Relaxed point defects in BaTm2O4 (Cmcm)

Each is one defect in a periodic cell, named by the atoms that it adds and removes. Nearby atoms may have rearranged, and its site needn't be the most stable one. Unless it was free, the lattice is the bulk crystal's, which may come from another functional.

Fe in place of one Tm atom (Ba10FeO40Tm19, charge +3, atomic moments summing to 3.8 μB), loosely relaxed in r2SCAN:
70
Lattice="-8.4236 -5.5484 0 8.4236 -5.5484 0 0 0 11.3069" pbc="T T T"
O 0.002 -11.061 0.018
O -5.083 -5.517 0.033
O 5.089 -5.517 0.034
Fe 0 -7.364 0.821
Tm -3.371 -6.941 0.767
Tm 3.377 -6.94 0.765
Tm -1.684 -1.495 0.794
Tm 1.689 -1.495 0.794
O -3.383 -2.859 1.143
O 0.001 -2.905 1.138
O 3.387 -2.859 1.143
O -1.439 -8.34 1.153
O 1.442 -8.336 1.151
O 0.002 -6.462 2.293
O -6.719 -6.335 2.838
O -3.33 -6.294 2.82
O 3.335 -6.298 2.821
O 6.724 -6.335 2.838
Ba -5.047 -4.291 2.83
Ba -1.677 -4.299 2.795
Ba 1.684 -4.301 2.792
Ba 5.048 -4.293 2.827
Ba 0.005 -9.935 2.923
O -1.666 -8.434 4.509
O 1.67 -8.434 4.511
O -3.374 -2.9 4.499
O 0.003 -2.897 4.512
O 3.378 -2.9 4.497
Tm -3.36 -7.041 4.863
Tm 3.365 -7.041 4.866
Tm -1.692 -1.502 4.877
Tm 1.698 -1.5 4.875
Tm 0.002 -7.104 4.956
O 0.002 -11.094 5.641
O -1.649 -5.568 5.613
O 1.653 -5.568 5.614
O -5.058 -5.549 5.656
O 5.064 -5.55 5.655
Tm -3.383 -4.064 6.426
Tm 0.001 -4.08 6.429
Tm 3.388 -4.064 6.422
Tm -1.693 -9.609 6.456
Tm 1.697 -9.611 6.456
O -3.366 -8.21 6.784
O 0.002 -8.175 6.79
O 3.37 -8.21 6.785
O -1.687 -2.681 6.778
O 1.693 -2.682 6.776
Ba -5.049 -6.802 8.468
Ba -1.705 -6.761 8.522
Ba 1.708 -6.763 8.524
Ba 5.052 -6.804 8.472
O -6.775 -4.776 8.508
O -3.393 -4.766 8.469
O 0.004 -4.761 8.493
O 3.399 -4.768 8.466
O 6.777 -4.778 8.507
Ba 0.003 -1.325 8.503
O -3.298 -8.204 10.242
O 3.303 -8.206 10.244
O -1.67 -2.66 10.191
O 1.676 -2.661 10.191
O 0.002 -8.055 10.377
Tm 1.693 -9.651 10.491
Tm -1.691 -9.648 10.489
Tm -3.372 -4.022 10.51
Tm 3.378 -4.021 10.511
Tm 0.004 -4.157 10.579
O -1.806 -5.503 11.251
O 1.812 -5.5 11.25

Fe in place of one Tm atom (Ba10FeO40Tm19, charge -3, atomic moments summing to 2.3 μB), loosely relaxed in r2SCAN:
70
Lattice="-8.4236 -5.5484 0 8.4236 -5.5484 0 0 0 11.3069" pbc="T T T"
Tm -3.272 -7.042 0.785
Fe 0 -6.952 0.793
Tm 3.279 -7.042 0.783
Tm -1.703 -1.488 0.791
Tm 1.709 -1.487 0.791
O -3.376 -2.871 1.133
O 0.005 -2.886 1.144
O 3.383 -2.867 1.133
O -1.791 -8.532 1.162
O 1.796 -8.53 1.16
Ba 0.007 -9.642 2.713
O 0.001 -6.46 2.812
O -6.751 -6.268 2.82
O -3.37 -6.32 2.844
O 3.375 -6.324 2.844
O 6.755 -6.268 2.821
Ba -1.65 -4.385 2.767
Ba 1.657 -4.391 2.766
Ba -5.039 -4.288 2.83
Ba 5.037 -4.29 2.835
O -1.701 -8.441 4.541
O 1.704 -8.44 4.541
O -3.356 -2.889 4.505
O 0.003 -2.912 4.494
O 3.358 -2.887 4.506
Tm -1.666 -1.486 4.831
Tm 1.669 -1.486 4.829
Tm -3.374 -7.039 4.877
Tm 0.002 -7.04 4.862
Tm 3.377 -7.038 4.879
O -1.684 -5.545 5.645
O 1.686 -5.546 5.646
O -5.058 -5.551 5.658
O 5.064 -5.551 5.654
O 0.001 -0.014 5.675
Tm -3.362 -4.054 6.43
Tm 0.002 -4.063 6.445
Tm 3.366 -4.056 6.429
Tm -1.676 -9.619 6.454
Tm 1.677 -9.62 6.452
O -3.374 -8.205 6.801
O 0.001 -8.209 6.805
O 3.377 -8.205 6.8
O -1.677 -2.656 6.783
O 1.682 -2.656 6.782
Ba -5.059 -6.796 8.483
Ba -1.672 -6.799 8.513
Ba 1.676 -6.799 8.513
Ba 5.065 -6.797 8.482
O -6.749 -4.795 8.483
O -3.378 -4.782 8.456
O 0.003 -4.766 8.505
O 3.383 -4.785 8.455
O 6.752 -4.797 8.484
Ba 0.002 -1.318 8.526
O -3.335 -8.178 10.146
O 3.344 -8.18 10.146
O 0.003 -8.172 10.223
O -1.676 -2.684 10.186
O 1.683 -2.68 10.184
Tm -1.657 -9.578 10.542
Tm 1.662 -9.58 10.544
Tm -3.39 -4.04 10.512
Tm 3.392 -4.032 10.506
Tm 0 -4.201 10.635
O 5.11 -5.552 11.277
O -8.422 -5.547 11.292
O -5.103 -5.547 11.278
O -1.873 -5.475 11.266
O 1.888 -5.471 11.265

Fe in place of one Tm atom (Ba10FeO40Tm19, charge -2, atomic moments summing to 3.1 μB), loosely relaxed in r2SCAN:
70
Lattice="-8.4236 -5.5484 0 8.4236 -5.5484 0 0 0 11.3069" pbc="T T T"
Tm -3.279 -7.024 0.779
Tm 3.281 -7.024 0.781
Tm -1.706 -1.493 0.782
Tm 1.71 -1.494 0.782
Fe -0.003 -7.268 0.925
O -3.384 -2.862 1.128
O 0.002 -2.91 1.138
O 3.388 -2.862 1.127
O -1.748 -8.511 1.175
O 1.755 -8.513 1.174
O 0.004 -6.408 2.721
Ba 0.004 -9.792 2.787
O -6.738 -6.299 2.822
O -3.354 -6.309 2.835
O 3.36 -6.309 2.836
O 6.743 -6.298 2.821
Ba -5.037 -4.292 2.83
Ba -1.679 -4.322 2.794
Ba 1.684 -4.321 2.794
Ba 5.04 -4.29 2.831
O -1.689 -8.434 4.519
O 1.695 -8.434 4.519
O -3.361 -2.884 4.507
O 0.002 -2.904 4.507
O 3.366 -2.884 4.508
Tm 0.003 -7.047 4.825
Tm -1.673 -1.488 4.845
Tm 1.678 -1.488 4.845
Tm -3.371 -7.034 4.866
Tm 3.377 -7.034 4.867
O -1.67 -5.545 5.623
O 1.675 -5.546 5.622
O -8.421 -5.548 5.657
O -5.055 -5.55 5.66
O 5.06 -5.549 5.66
Tm -1.676 -9.604 6.445
Tm 1.681 -9.605 6.446
Tm -3.365 -4.057 6.43
Tm 0.003 -4.068 6.446
Tm 3.369 -4.056 6.431
O -3.373 -8.204 6.79
O 0.003 -8.193 6.779
O 3.378 -8.205 6.791
O -1.678 -2.662 6.784
O 1.683 -2.662 6.784
Ba -5.057 -6.785 8.477
Ba -1.681 -6.805 8.505
Ba 1.685 -6.804 8.505
Ba 5.062 -6.785 8.477
O -6.758 -4.776 8.484
O -3.375 -4.785 8.456
O 0.001 -4.783 8.505
O 3.379 -4.786 8.455
O 6.762 -4.776 8.483
Ba 0.002 -1.303 8.512
O -3.328 -8.177 10.158
O 3.333 -8.178 10.158
O -1.669 -2.671 10.174
O 1.673 -2.671 10.174
O 0.003 -8.138 10.292
Tm -1.669 -9.591 10.54
Tm 1.673 -9.592 10.542
Tm -3.378 -4.031 10.505
Tm 3.382 -4.031 10.504
Tm 0.003 -4.167 10.596
O 0.002 -11.092 11.304
O -5.108 -5.536 11.284
O -1.865 -5.452 11.282
O 1.871 -5.451 11.281
O 5.113 -5.534 11.284

Fe in place of one Tm atom (Ba10FeO40Tm19, charge +2, atomic moments summing to 2.9 μB), loosely relaxed in r2SCAN:
70
Lattice="-8.4236 -5.5484 0 8.4236 -5.5484 0 0 0 11.3069" pbc="T T T"
O 0.003 -11.061 0.014
O -5.085 -5.52 0.035
O 5.09 -5.52 0.036
Fe 0.001 -7.366 0.82
Tm -3.384 -6.939 0.766
Tm 3.389 -6.938 0.764
Tm -1.676 -1.508 0.802
Tm 1.682 -1.508 0.802
O -3.389 -2.857 1.147
O 0.003 -2.904 1.149
O 3.394 -2.858 1.146
O -1.44 -8.338 1.152
O 1.444 -8.336 1.15
O 0.003 -6.465 2.296
O -6.711 -6.307 2.833
O -3.328 -6.294 2.819
O 3.331 -6.296 2.82
O 6.717 -6.307 2.834
Ba -5.048 -4.288 2.835
Ba -1.672 -4.298 2.794
Ba 1.677 -4.298 2.793
Ba 5.053 -4.29 2.833
Ba 0.003 -9.942 2.922
O -1.664 -8.428 4.514
O 1.669 -8.428 4.515
O -3.374 -2.902 4.496
O 0.002 -2.908 4.501
O 3.378 -2.903 4.496
Tm -3.373 -7.045 4.867
Tm 3.378 -7.044 4.869
Tm -1.682 -1.517 4.864
Tm 1.687 -1.516 4.864
Tm 0.003 -7.095 4.969
O 0.002 -11.09 5.638
O -1.653 -5.567 5.614
O 1.658 -5.568 5.614
O -5.057 -5.551 5.656
O 5.061 -5.55 5.655
Tm -3.367 -4.058 6.434
Tm 0.002 -4.063 6.441
Tm 3.372 -4.058 6.434
Tm -1.699 -9.616 6.452
Tm 1.704 -9.616 6.453
O -3.366 -8.212 6.786
O 0.002 -8.182 6.789
O 3.371 -8.213 6.787
O -1.688 -2.675 6.785
O 1.693 -2.675 6.784
Ba -5.057 -6.803 8.461
Ba -1.699 -6.756 8.52
Ba 1.703 -6.756 8.52
Ba 5.061 -6.803 8.461
O -6.775 -4.772 8.509
O -3.401 -4.782 8.472
O 0.002 -4.787 8.498
O 3.406 -4.784 8.472
O 6.778 -4.773 8.508
Ba 0.002 -1.327 8.497
O -3.295 -8.206 10.241
O 3.3 -8.206 10.243
O -1.673 -2.661 10.182
O 1.678 -2.661 10.182
O 0.002 -8.063 10.377
Tm -1.695 -9.657 10.494
Tm 1.699 -9.659 10.496
Tm -3.357 -4.012 10.502
Tm 3.363 -4.011 10.501
Tm 0.003 -4.133 10.568
O -1.811 -5.503 11.247
O 1.817 -5.501 11.246

Fe in place of one Tm atom (Ba20FeO80Tm39, charge +1, atomic moments summing to 3.9 μB), relaxed in r2SCAN:
140
Lattice="-11.7931 -5.5484 0 -6.7389 0 11.3069 -10.1084 11.0967 0" pbc="T T T"
O -11.795 -5.517 0.021
O -16.854 0.013 0.012
O -6.725 0.012 0.002
O -3.334 0.037 0.01
O -18.569 5.594 0.02
O -15.176 5.568 0
O -8.43 5.558 0.001
Tm -5.069 -1.481 0.807
Tm -15.146 -1.413 0.766
Tm -8.447 -1.407 0.77
Tm -20.219 4.043 0.808
Tm -16.846 4.063 0.802
Tm -13.474 4.057 0.783
Tm -10.112 4.056 0.783
Tm -6.733 4.064 0.798
Tm -11.8 9.595 0.808
Fe -11.796 -1.882 0.89
O -6.752 -2.851 1.136
O -11.797 2.643 1.139
O -18.534 2.672 1.139
O -15.169 2.678 1.141
O -8.428 2.67 1.138
O -5.038 2.684 1.135
O -13.487 8.226 1.133
O -10.114 8.22 1.139
O -13.373 -2.829 1.164
O -10.215 -2.823 1.166
O -11.795 -1.018 2.447
O -15.138 -0.761 2.825
O -8.447 -0.746 2.824
O -5.051 -0.718 2.834
Ba -13.47 1.222 2.764
Ba -10.122 1.228 2.766
Ba -16.854 1.256 2.827
Ba -6.744 1.28 2.828
Ba -3.381 1.283 2.825
O -20.203 4.802 2.835
O -16.862 4.827 2.829
O -13.48 4.805 2.816
O -10.113 4.794 2.822
O -6.736 4.793 2.839
Ba -18.525 6.829 2.828
Ba -15.156 6.811 2.827
Ba -11.795 6.798 2.826
Ba -8.428 6.793 2.829
O -11.817 10.354 2.835
Ba -11.795 -4.367 2.897
O -16.856 -2.885 4.534
O -13.481 -2.884 4.512
O -10.112 -2.88 4.506
O -11.792 2.636 4.488
O -8.43 2.648 4.514
O -21.906 2.671 4.516
O -18.53 2.659 4.523
O -15.159 2.653 4.487
O -16.849 8.224 4.516
O -13.485 8.22 4.52
Tm -13.476 4.043 4.837
Tm -10.117 4.043 4.846
Tm -15.178 -1.486 4.867
Tm -11.797 -1.546 4.879
Tm -8.418 -1.482 4.863
Tm -20.208 4.044 4.867
Tm -16.845 4.057 4.852
Tm -6.753 4.065 4.87
Tm -15.163 9.612 4.862
Tm -11.801 9.596 4.867
O -13.448 -0.015 5.592
O -10.137 -0.013 5.609
O -15.167 5.547 5.649
O -11.797 5.542 5.64
O -21.907 5.563 5.648
O -18.537 5.56 5.646
O -15.17 -5.534 5.675
O -16.844 -0.003 5.652
O -6.749 0.009 5.668
O -8.425 5.544 5.652
Tm -21.905 1.49 6.438
Tm -15.167 1.5 6.427
Tm -11.797 1.486 6.43
Tm -8.425 1.514 6.448
Tm -20.199 7.032 6.448
Tm -16.845 7.042 6.447
Tm -13.481 7.039 6.445
Tm -13.496 -4.057 6.452
Tm -16.858 -4.034 6.458
Tm -18.532 1.493 6.46
O -11.793 -2.631 6.746
O -15.165 -2.653 6.797
O -20.218 2.882 6.791
O -16.84 2.881 6.78
O -13.477 2.876 6.769
O -10.113 2.878 6.786
O -6.753 2.897 6.817
O -18.537 8.443 6.785
O -15.165 8.441 6.79
O -11.799 8.438 6.79
O -16.887 -4.749 8.519
Ba -20.23 -1.228 8.524
Ba -16.843 -1.228 8.527
Ba -13.476 -1.248 8.483
Ba -10.106 -1.25 8.476
O -21.915 0.745 8.461
O -18.533 0.744 8.499
O -15.148 0.742 8.451
O -11.782 0.752 8.48
O -8.4 0.788 8.51
Ba -25.278 4.301 8.477
Ba -21.904 4.309 8.477
Ba -18.535 4.267 8.505
Ba -15.169 4.306 8.467
Ba -11.801 4.289 8.466
O -23.599 6.327 8.486
O -20.228 6.316 8.475
O -16.856 6.307 8.479
O -13.478 6.3 8.479
Ba -16.849 9.834 8.48
O -15.195 -2.662 10.215
O -11.794 -2.639 10.17
O -23.616 2.928 10.166
O -20.204 2.891 10.172
O -16.867 2.889 10.17
O -13.455 2.914 10.167
O -10.074 2.881 10.21
O -18.535 8.45 10.171
O -15.169 8.448 10.172
O -18.534 -2.529 10.427
Tm -16.822 -4.085 10.531
Tm -21.905 1.528 10.485
Tm -15.171 1.53 10.481
Tm -11.801 1.515 10.52
Tm -8.45 1.461 10.524
Tm -16.85 7.044 10.511
Tm -23.577 7.065 10.528
Tm -20.217 7.052 10.512
Tm -13.482 7.051 10.51
Tm -18.537 1.41 10.567
O -20.363 0.076 11.261
O -16.705 0.074 11.255
O -18.539 5.557 11.304

Fe in place of one Tm atom (Ba20FeO80Tm39, atomic moments summing to 4.8 μB), relaxed in r2SCAN:
140
Lattice="-11.7931 -5.5484 0 -6.7389 0 11.3069 -10.1084 11.0967 0" pbc="T T T"
O -11.796 -5.533 0.005
O -16.856 0.017 0.008
O -6.721 0.013 0.003
O -3.349 0.025 0.009
O -18.557 5.579 0.013
O -15.173 5.563 -0.001
O -8.429 5.559 0
Tm -5.082 -1.481 0.801
Tm -15.107 -1.448 0.783
Tm -8.483 -1.445 0.786
Tm -20.221 4.056 0.798
Tm -16.85 4.066 0.797
Tm -13.474 4.054 0.788
Tm -10.103 4.053 0.788
Tm -6.715 4.066 0.796
Tm -11.807 9.605 0.797
Fe -11.796 -1.783 0.922
O -18.536 2.673 1.137
O -15.171 2.682 1.138
O -11.793 2.653 1.141
O -8.415 2.677 1.137
O -5.033 2.68 1.138
O -16.866 8.234 1.137
O -13.49 8.223 1.132
O -10.116 8.221 1.135
O -13.406 -2.875 1.173
O -10.182 -2.871 1.174
O -11.793 -0.9 2.621
O -15.156 -0.756 2.832
O -8.428 -0.749 2.832
O -5.056 -0.735 2.835
Ba -13.465 1.214 2.776
Ba -10.122 1.218 2.778
Ba -16.847 1.261 2.822
Ba -6.742 1.272 2.823
Ba -3.377 1.271 2.825
O -20.208 4.795 2.832
O -16.855 4.816 2.83
O -13.48 4.813 2.819
O -10.112 4.807 2.823
O -6.736 4.804 2.836
Ba -18.53 6.821 2.828
Ba -15.163 6.815 2.824
Ba -11.795 6.809 2.822
Ba -8.424 6.806 2.825
O -11.81 10.344 2.832
Ba -11.795 -4.337 2.864
O -16.855 -2.883 4.53
O -13.485 -2.885 4.515
O -10.106 -2.883 4.514
O -11.792 2.648 4.495
O -21.905 2.671 4.518
O -18.531 2.663 4.525
O -15.161 2.66 4.498
O -8.426 2.658 4.513
O -16.848 8.218 4.523
O -13.484 8.217 4.522
Tm -11.796 -1.518 4.823
Tm -13.476 4.046 4.839
Tm -10.113 4.046 4.845
Tm -15.174 -1.488 4.866
Tm -8.42 -1.486 4.866
Tm -20.211 4.051 4.867
Tm -16.846 4.058 4.857
Tm -6.748 4.065 4.866
Tm -15.165 9.61 4.865
Tm -11.799 9.601 4.867
O -13.462 -0.005 5.609
O -10.123 -0.004 5.621
O -11.796 5.547 5.643
O -18.536 5.557 5.649
O -15.168 -5.54 5.669
O -16.847 0.002 5.654
O -6.744 0.007 5.667
O -15.167 5.549 5.651
O -21.906 5.558 5.653
O -8.424 5.55 5.651
Tm -21.903 1.49 6.442
Tm -15.163 1.499 6.433
Tm -11.795 1.488 6.432
Tm -8.425 1.511 6.448
Tm -13.48 7.04 6.449
Tm -16.854 -4.037 6.459
Tm -13.484 -4.047 6.451
Tm -18.531 1.494 6.461
Tm -20.212 7.043 6.452
Tm -16.848 7.041 6.453
O -15.164 -2.654 6.798
O -11.793 -2.638 6.754
O -20.219 2.884 6.791
O -16.843 2.884 6.785
O -13.476 2.882 6.773
O -10.113 2.883 6.784
O -6.748 2.897 6.806
O -18.535 8.44 6.792
O -15.165 8.437 6.794
O -11.798 8.437 6.791
O -16.875 -4.764 8.505
Ba -20.218 -1.235 8.519
Ba -16.85 -1.233 8.525
Ba -13.477 -1.246 8.482
Ba -10.11 -1.243 8.48
O -21.914 0.753 8.467
O -18.532 0.757 8.502
O -15.146 0.753 8.46
O -11.785 0.757 8.477
O -8.409 0.777 8.497
Ba -25.28 4.308 8.481
Ba -21.906 4.302 8.48
Ba -18.537 4.264 8.509
Ba -15.166 4.297 8.476
Ba -11.793 4.291 8.472
O -23.594 6.318 8.485
O -20.226 6.305 8.479
O -16.855 6.297 8.483
O -13.48 6.297 8.48
Ba -16.851 9.844 8.484
O -15.189 -2.656 10.199
O -11.801 -2.647 10.17
O -23.612 2.92 10.166
O -20.204 2.887 10.177
O -16.86 2.885 10.177
O -13.45 2.912 10.17
O -10.08 2.891 10.196
O -18.539 8.443 10.17
O -15.17 8.444 10.17
O -18.534 -2.561 10.314
Tm -16.858 -4.046 10.53
Tm -21.904 1.515 10.498
Tm -15.158 1.516 10.498
Tm -11.784 1.51 10.522
Tm -8.415 1.501 10.524
Tm -16.853 7.044 10.513
Tm -13.481 7.05 10.512
Tm -23.596 7.061 10.526
Tm -20.226 7.05 10.513
Tm -18.532 1.412 10.573
O -20.345 0.069 11.28
O -16.717 0.068 11.277
O -18.538 5.556 11.305
